Relaxed crystal structures

K3RuO3 (Cmcm), relaxed in r2SCAN:
{"group": "Cmcm", "cell": {"a": 9.101, "b": 11.006, "c": 5.513}, "sites": [["K", "8g", 0.2936, 0.115, 0.25], ["K", "4c", 0, 0.1077, 0.75], ["Ru", "4c", 0, 0.3027, 0.25], ["O", "4c", 0, 0.1326, 0.25], ["O", "8g", 0.1828, 0.3672, 0.25]]}

Na3RuO3 (Cmcm), relaxed in r2SCAN:
{"group": "Cmcm", "cell": {"a": 8.371, "b": 10.109, "c": 4.766}, "sites": [["Na", "8g", 0.2806, 0.1119, 0.25], ["Na", "4c", 0, 0.1046, 0.75], ["Ru", "4c", 0, 0.3111, 0.25], ["O", "4c", 0, 0.1261, 0.25], ["O", "8g", 0.2002, 0.3782, 0.25]]}

K3PdO3 (P-1), relaxed in r2SCAN:
{"group": "P-1", "cell": {"a": 6.633, "b": 7.187, "c": 6.697, "alpha": 52.74, "beta": 99.34, "gamma": 99.68}, "sites": [["K", "2i", 0.9386, 0.2949, 0.2919], ["K", "2i", 0.4138, 0.2278, 0.2054], ["K", "2i", 0.671, 0.6933, 0.3339], ["Pd", "2i", 0.1722, 0.8213, 0.1592], ["O", "2i", 0.0253, 0.0521, 0.1557], ["O", "2i", 0.3479, 0.7661, 0.4479], ["O", "2i", 0.2843, 0.6074, 0.1292]]}

K3RhO3 (P-1), relaxed in r2SCAN:
{"group": "P-1", "cell": {"a": 6.639, "b": 7.179, "c": 6.657, "alpha": 53.93, "beta": 99.36, "gamma": 99.12}, "sites": [["K", "2i", 0.9396, 0.3035, 0.2889], ["K", "2i", 0.4192, 0.229, 0.2061], ["K", "2i", 0.6667, 0.6852, 0.338], ["Rh", "2i", 0.1685, 0.825, 0.152], ["O", "2i", 0.0265, 0.0638, 0.1445], ["O", "2i", 0.3414, 0.7732, 0.4327], ["O", "2i", 0.2848, 0.6052, 0.1303]]}

Cs3RhO3 (P-1), relaxed in r2SCAN:
{"group": "P-1", "cell": {"a": 7.474, "b": 7.494, "c": 7.446, "alpha": 54.83, "beta": 102.82, "gamma": 97.57}, "sites": [["Cs", "2i", 0.929, 0.3078, 0.2859], ["Cs", "2i", 0.4063, 0.2318, 0.2129], ["Cs", "2i", 0.6536, 0.7041, 0.3268], ["Rh", "2i", 0.159, 0.8332, 0.1566], ["O", "2i", 0.0297, 0.0602, 0.1319], ["O", "2i", 0.3259, 0.7779, 0.4273], ["O", "2i", 0.2658, 0.6266, 0.1426]]}
